Relaxed structures: amorphous Al50Si50 oxynitride with 44% N

A learned potential made each cell by melting and quenching, and DFT then relaxed it at 0 K.

A cell of the glass, with its volume free (Al20N26O33Si21), relaxed in r2SCAN+rVV10:
100
Lattice="10.4349 0 0 0 10.4349 0 0 0 10.4349" pbc="T T T"
N 10.028 0.584 0.015
Si 3.267 8.594 0.018
O 4.428 1.161 0.091
O 4.974 8.95 0.069
N 2.306 10.057 0.123
O 5.421 6.043 0.221
N 7.54 9.373 0.398
Al 5.972 0.044 0.633
O 3.61 3.911 0.676
Si 9.246 6.39 0.809
Si 2.984 0.986 0.941
N 1.708 2.166 1.017
Si 2.05 3.91 1.01
N 7.563 6.846 1.022
O 2.863 7.524 1.148
Si 0.141 1.517 1.351
N 7.04 4.002 1.365
Si 6.479 5.606 1.416
O 9.873 7.741 1.493
Al 8.287 8.443 1.806
O 9.476 2.516 1.964
O 9.464 5.257 2.19
O 5.926 0.458 2.301
N 1.788 4.805 2.438
Al 8.427 3.774 2.53
O 0.419 0.493 2.688
N 3.297 0.597 2.659
Al 3.114 7.76 2.834
N 4.768 8.499 2.843
O 6.016 6.046 2.924
Si 4.745 10.183 3.117
O 4.238 3.884 3.34
Al 0.389 5.335 3.528
Si 6.041 7.609 3.478
N 7.449 8.613 3.474
Si 1.891 0.162 3.577
Si 2.952 4.761 3.651
N 2.021 8.926 3.692
O 3.519 6.393 4.09
N 8.136 0.882 4.229
Al 9.898 0.406 4.307
N 7.6 3.775 4.354
O 0.58 6.815 4.403
Al 5.509 3.742 4.498
Si 7.081 9.988 4.453
O 9.831 9.054 4.608
O 5.417 10.167 4.658
O 8.192 6.437 4.798
Si 0.926 8.311 4.798
O 1.948 4.617 4.885
N 1.131 0.756 5.05
Si 7.407 2.161 5.149
O 9.991 4.557 5.052
O 5.806 7.296 5.089
N 5.743 2.129 5.187
Si 8.419 4.971 5.329
Al 8.575 8.025 5.407
Si 4.514 6.401 5.511
N 4.754 4.776 5.866
N 7.384 9.362 6.091
O 3.361 0.173 6.258
Al 4.831 1.041 6.314
Al 1.014 4.653 6.359
N 1.316 8.732 6.39
Si 1.786 10.37 6.491
N 8.008 1.87 6.765
O 4.188 7.411 6.776
O 2.43 3.384 6.917
O 8.079 4.91 6.986
O 9.192 7.474 7.023
Al 5.808 8.601 7.143
Si 3.983 3.949 7.19
Si 7.51 0.269 7.263
O 4.571 2.425 7.584
N 1.258 6.107 7.591
N 5.81 0.114 7.728
N 0.02 3.66 7.679
Al 0.421 7.781 7.66
Al 1.269 2.399 7.779
Al 8.689 3.28 7.752
N 1.288 0.642 8.028
Al 3.006 6.616 8
Al 8.239 6.491 8.144
N 3.872 5.087 8.383
O 6.699 7.512 8.412
O 8.523 10.246 8.43
Al 0.342 5.09 8.913
Al 5.368 1.648 9.006
O 3.119 7.977 9.007
O 0.38 8.729 9.11
O 8.393 3.443 9.435
Si 0.896 10.187 9.498
O 5.759 3.396 9.554
N 9.349 6.075 9.564
Al 4.556 4.675 9.935
Si 8.388 0.186 10.013
N 7.055 1.352 10.181
Al 6.423 7.814 10.222
O 1.145 4.497 10.277
Si 7.155 3.071 10.365

A cell of the glass, with its volume free (Al21N25O32Si19), relaxed in r2SCAN+rVV10:
97
Lattice="10.2421 0 0 0 10.2421 0 0 0 10.2421" pbc="T T T"
N 6.987 2.502 0.035
O 9.607 2.908 0.37
O 9.503 8.115 0.429
Al 8.499 9.596 0.442
N 10.089 0.428 0.696
Si 6.113 1.081 0.685
O 0.689 5.989 0.669
N 2.107 8.961 1.025
N 8.124 5.934 1.203
N 3.758 6.567 1.156
Si 3.688 2.476 1.267
N 2.1 1.854 1.417
Si 9.67 6.739 1.353
N 7.067 10.079 1.487
Al 9.017 1.8 1.65
Si 3.266 8.081 1.803
Al 1.376 0.152 1.905
N 5.113 1.861 1.896
O 3.302 3.871 2.172
O 5.931 4.754 2.285
O 4.509 9.031 2.265
Al 4.247 5.35 2.38
Si 7.078 6.01 2.608
O 6.539 7.552 2.583
Si 6.108 9.135 2.61
O 10.221 2.647 2.753
Al 1.718 3.192 2.862
N 10.024 7.215 2.92
N 7.779 2.16 3.134
Al 6.047 2.943 3.052
O 2.649 7.555 3.46
N 0.793 9.919 3.511
O 1.596 4.919 3.911
Al 1.137 6.598 3.936
Si 10.004 8.643 3.905
Si 9.134 2.7 4.003
O 4.476 6.053 4.031
O 6.182 9.94 4.044
O 8.542 9.192 4.165
N 7.239 5.602 4.263
Al 7.813 0.475 4.545
N 1.939 2.423 4.532
O 9.542 4.215 4.53
N 5.175 3.341 4.666
Al 0.947 0.873 4.835
Si 3.664 7.292 4.787
Al 5.615 5.075 5.048
N 9.438 1.505 5.161
O 0.473 7.731 5.245
Al 3.592 2.589 5.294
O 4.47 8.502 5.314
Al 1.207 3.945 5.383
Si 8.215 4.843 5.354
Al 5.398 9.929 5.783
O 4.463 1.208 5.867
O 2.756 6.524 5.939
O 6.932 0.862 6.054
N 7.558 3.509 6.135
O 1.534 0.084 6.2
Al 6.017 2.413 6.203
O 8.898 5.832 6.441
O 5.041 5.529 6.63
Al 8.889 2.341 6.698
N 2.749 3.901 6.694
O 8.72 8.451 6.923
N 0.17 3.661 6.99
Si 3.491 5.479 7.078
Al 0.128 7.915 7.059
O 6.081 9 7.474
Si 9.539 5.035 7.703
Si 2.002 10.138 7.703
O 5.259 2.67 7.847
Si 1.634 3.175 7.858
N 3.653 9.953 7.869
O 0.394 6.218 8.105
Si 7.617 8.568 8.052
N 1.009 8.919 8.333
O 8.915 1.923 8.358
N 1.911 1.579 8.481
Al 4.034 1.46 8.625
N 3.213 5.933 8.701
Si 4.925 9.33 8.733
N 8.419 4.603 8.932
O 7.589 7.148 8.891
O 7.916 9.723 9.1
O 1.414 3.872 9.335
Al 5.62 3.524 9.384
Al 1.544 5.664 9.447
Si 8.407 2.952 9.479
O 4.949 7.931 9.521
N 5.162 0.44 9.713
N 5.792 5.317 9.74
Si 7.435 5.802 9.78
Si 4.451 6.412 9.803
O 4.003 2.917 9.95
Al 0.925 2.019 10.145
Al 0.754 8.978 10.091

A cell of the glass, with its volume free (Al20N26O33Si21), relaxed in r2SCAN+rVV10:
100
Lattice="10.3089 0 0 0 10.3089 0 0 0 10.3089" pbc="T T T"
N 8.624 0.772 0.098
O 2.515 1.627 0.077
O 0.412 6.062 0.142
Si 10.258 0.404 0.303
N 3.432 6.148 0.254
O 8.517 7.779 0.37
Al 3.081 7.986 0.593
Al 5.138 5.787 0.784
O 2.289 3.755 1.006
O 6.31 7.022 1.035
N 4.722 1.754 1.112
Si 6.191 2.767 1.106
O 0.224 9.203 1.067
Si 5.245 10.225 1.091
Al 1.93 5.635 1.256
O 3.965 9.285 1.3
O 0.433 1.451 1.435
O 9.126 4.581 1.529
Si 3.015 2.325 1.573
O 5.493 4.238 1.655
N 6.691 9.815 1.74
Al 7.47 8.183 1.795
Al 8.016 0.755 1.87
O 2.06 7.387 1.931
N 7.254 2.326 2.286
O 9.871 6.904 2.542
Al 0.677 8.217 2.591
O 2.494 1.08 2.768
O 1.118 5.001 2.798
Si 9.769 5.356 2.803
O 9.207 0.422 3.212
Al 0.573 1.124 3.169
N 3.519 3.137 3.204
O 4.305 5.78 3.242
Si 4.861 4.269 3.277
O 8.13 8.219 3.441
Al 1.883 3.923 3.926
Si 3.657 1.498 3.989
Al 6.677 2.161 3.999
N 5.242 0.889 4.082
N 0.674 9.037 4.233
N 9.109 4.878 4.274
N 0.531 2.563 4.429
N 5.985 3.816 4.416
Al 9.098 9.494 4.514
N 5.434 8.167 4.552
Al 4.418 6.748 4.757
Al 7.174 7.831 4.854
Si 9.371 3.345 5.027
Si 5.644 9.785 5.072
O 8.137 2.177 5.202
O 2.752 7.149 5.255
N 7.371 9.77 5.384
N 2.903 1.366 5.468
Si 1.336 8.12 5.517
N 2.284 4.325 5.633
Si 9.379 5.794 5.808
Al 1.734 2.613 6.04
O 4.86 5.551 5.996
N 0.575 6.599 5.971
Si 5.601 4.109 6.068
N 8.208 6.978 6.076
Si 2.107 5.825 6.285
Al 8.077 0.792 6.546
O 4.959 2.689 6.576
N 9.587 4.184 6.554
N 9.503 9.906 6.605
N 4.966 10.097 6.595
Si 4.138 1.247 6.652
N 1.753 8.891 7.043
O 6.796 4.203 7.2
Al 8.386 8.354 7.285
O 1.063 2.461 7.632
N 2.768 6.29 7.813
Si 0.356 9.571 7.792
O 8.741 2.109 7.924
Si 9.951 3.248 7.915
O 7.065 0.52 8.041
O 3.433 1.307 8.081
Si 2.673 7.983 8.198
Al 5.591 9.418 8.209
O 6.94 8.189 8.385
O 9.793 8.257 8.467
O 4.142 8.404 8.712
Si 6.788 4.412 8.817
O 3.236 3.883 8.891
Si 3.743 5.42 8.975
O 0.583 0.228 9.102
Si 7.762 1.506 9.175
N 5.487 5.433 9.255
N 8.121 5.359 9.369
Al 1.796 3.082 9.531
N 0.03 3.679 9.481
Al 4.101 1.409 9.614
O 1.811 8.171 9.625
O 5.31 0.099 9.716
N 6.739 2.845 9.733
Al 7.221 6.969 9.703
Al 10.258 7.808 10.146
Si 9.494 4.901 10.267

A cell of the glass, with its volume free (Al20N26O33Si21), relaxed in r2SCAN+rVV10:
100
Lattice="10.7257 0 0 0 10.7257 0 0 0 10.7257" pbc="T T T"
N 7.592 0.707 0.011
O 10.152 5.205 0.067
O 2.187 0.233 0.177
O 8.336 3.337 0.209
N 9.081 8.974 0.167
O 10.059 0.859 0.372
N 7.629 5.93 0.611
O 4.718 1.058 0.711
N 4.825 6.089 0.716
O 2.891 8.467 0.659
O 0.875 3.043 0.781
Si 10.641 8.537 0.761
Al 8.605 1.882 1.026
Al 8.406 7.51 1.031
Si 0.377 4.501 1.213
Al 3.119 6.517 1.307
Si 2.326 9.918 1.468
O 1.513 5.71 1.587
Si 6.266 6.121 1.551
O 0.789 9.547 1.702
N 9.989 7.527 2.052
O 6.978 7.742 2.074
Si 4.78 0.486 2.231
O 5.753 9.905 2.289
O 8.748 2.144 2.719
N 10.257 4.537 2.705
N 3.178 10.664 2.729
O 5.939 5.548 3.047
O 3.556 6.841 2.969
Al 0.089 6.214 3.13
O 5.439 1.601 3.154
Si 6.538 8.871 3.234
Si 9.413 3.339 3.586
Al 9.445 8.402 3.671
Si 4.872 6.511 3.848
N 7.981 9.545 3.986
O 0.097 9.257 4.234
N 5.706 7.898 4.318
O 10.528 2.615 4.548
O 1.313 6.589 4.474
Al 3.103 0.255 4.626
N 8.297 4.052 4.745
N 9.504 6.828 4.657
Al 5.523 1.261 4.844
Si 8.297 0.095 5.075
O 2.135 4.301 5.127
O 4.745 10.394 5.056
O 3.866 1.906 5.201
O 4.186 5.756 5.151
Si 8.551 5.599 5.345
Si 2.577 5.924 5.299
N 7.211 1.255 5.496
Al 0.537 3.609 5.698
Al 4.915 8.764 5.676
Si 0.322 9.886 5.675
O 3.258 8.168 5.847
N 1.914 10.445 5.918
Al 0.22 6.862 5.98
N 9.683 0.117 6.051
Al 7.725 2.892 6.135
Al 3.13 3.152 6.093
O 10.246 5.101 6.35
N 7.408 6.116 6.473
O 1.543 2.448 6.67
O 1.94 6.21 6.804
N 0.552 8.541 6.895
Si 2.289 9.013 6.863
O 9.257 2.74 7.23
N 6.412 3.587 7.2
Al 7.307 7.793 7.19
N 5.818 8.769 7.223
Al 9.866 1.108 7.641
N 3.468 3.833 7.751
Si 7.017 5.098 7.814
Al 9.891 4.32 8.025
O 8.79 7.978 7.95
Si 1.667 2.804 8.323
Si 5.11 3.729 8.335
Al 2.354 5.32 8.321
N 3.035 8.985 8.419
N 0.888 4.268 8.547
Al 10.194 8.713 8.544
Si 4.865 9.22 8.569
O 0.432 1.637 8.75
N 5.568 5.409 8.727
N 8.423 5.012 8.786
O 9.483 10.456 8.761
N 4.923 0.073 9.072
O 5.296 2.681 9.549
O 2.522 2.189 9.576
N 3.001 6.47 9.638
O 5.265 8.035 9.663
Si 2.357 8.079 9.736
Si 4.78 6.472 9.795
N 0.671 8.249 9.931
Al 3.618 0.919 10.012
Al 6.03 1.156 10.063
Si 8.928 10.553 10.347
Si 8.57 4.835 10.471
Al 0.913 1.578 10.557

A cell of the glass, with its volume free (Al21N25O32Si19), relaxed in r2SCAN+rVV10:
97
Lattice="10.4264 0 0 0 10.4264 0 0 0 10.4264" pbc="T T T"
Al 1.908 4.094 0.353
N 5.552 8.58 0.493
Al 5.707 2.537 0.581
N 8.114 4.765 0.585
O 2.001 2.42 0.695
Si 9.029 6.191 0.892
O 7.748 10.04 0.892
O 4.753 6.06 0.988
Si 8.249 1.119 1.228
Al 4.071 9.551 1.162
N 2.765 8.178 1.33
Si 6.899 8.773 1.423
O 8.043 7.491 1.475
O 7.068 2.213 1.643
O 4.498 3.101 1.681
O 2.095 5.172 1.792
Al 3.482 6.572 2.113
N 9.957 6.142 2.291
N 4.241 0.352 2.512
O 0.226 9.394 2.51
N 8.83 1.034 2.806
Al 1.703 8.499 2.795
Si 4.312 2.068 2.852
O 6.506 8.811 3.028
Si 1 5.579 3.052
Al 8.776 7.225 3.213
Al 7.557 2.311 3.504
Si 9.663 10.191 3.516
O 7.919 4.039 3.701
N 1.823 6.913 3.682
N 4.405 7.001 3.727
O 5.681 2.278 3.895
O 7.142 6.58 3.874
N 3.089 1.988 4.029
Si 3.555 0.344 4.11
Si 5.842 7.697 4.07
O 8.968 8.681 4.231
O 2.31 9.673 4.195
N 1.052 4.432 4.289
Si 7.809 5.263 4.688
Al 2.504 3.467 4.826
N 10.325 0.389 4.938
Al 3.141 6.279 4.889
O 3.947 4.573 5.04
O 9.207 6.195 4.987
N 4.767 0.214 5.35
N 7.562 1.598 5.3
Si 5.885 1.545 5.454
Si 1.214 9.961 5.503
O 5.845 8.231 5.654
Al 9.531 7.818 5.761
Al 9.256 1.479 5.862
Al 0.351 4.333 5.986
O 9.374 3.267 6.075
N 0.747 8.459 6.107
Al 5.284 4.404 6.207
N 7.121 5.009 6.206
Si 4.805 9.292 6.41
O 2.03 0.484 6.452
O 1.72 3.257 6.456
O 3.308 8.715 6.611
N 2.642 6.254 6.714
N 5.748 2.675 6.767
Al 7.673 3.088 6.866
Si 2.007 7.785 7.057
Al 2.001 1.866 7.42
O 10.268 5.37 7.39
Al 8.471 5.689 7.425
O 8.81 7.511 7.391
O 8.883 1.386 7.618
O 4.591 4.7 7.798
O 5.251 9.869 7.852
Si 3.398 5.771 8.238
N 3.446 1.808 8.469
Al 4.959 2.877 8.482
N 8.074 4.149 8.572
N 1.264 7.734 8.655
Al 9.88 8.185 8.747
O 0.835 1.382 8.769
Al 0.706 5.731 8.946
Si 4.516 0.423 8.96
Si 9.656 0.952 8.974
N 3.974 7.196 9.042
N 2.324 4.968 9.247
O 9.591 9.8 9.218
O 6.565 6.431 9.465
N 5.662 1.406 9.653
Si 6.965 4.898 9.745
Al 2.639 8.252 9.848
Al 2.305 1.283 9.915
O 5.703 3.919 9.884
O 9.664 6.748 9.877
N 3.263 10.084 9.942
Si 9.048 3.632 10.038
O 0.109 4.284 10.106
Si 5.175 7.065 10.213
N 9.034 1.903 10.298
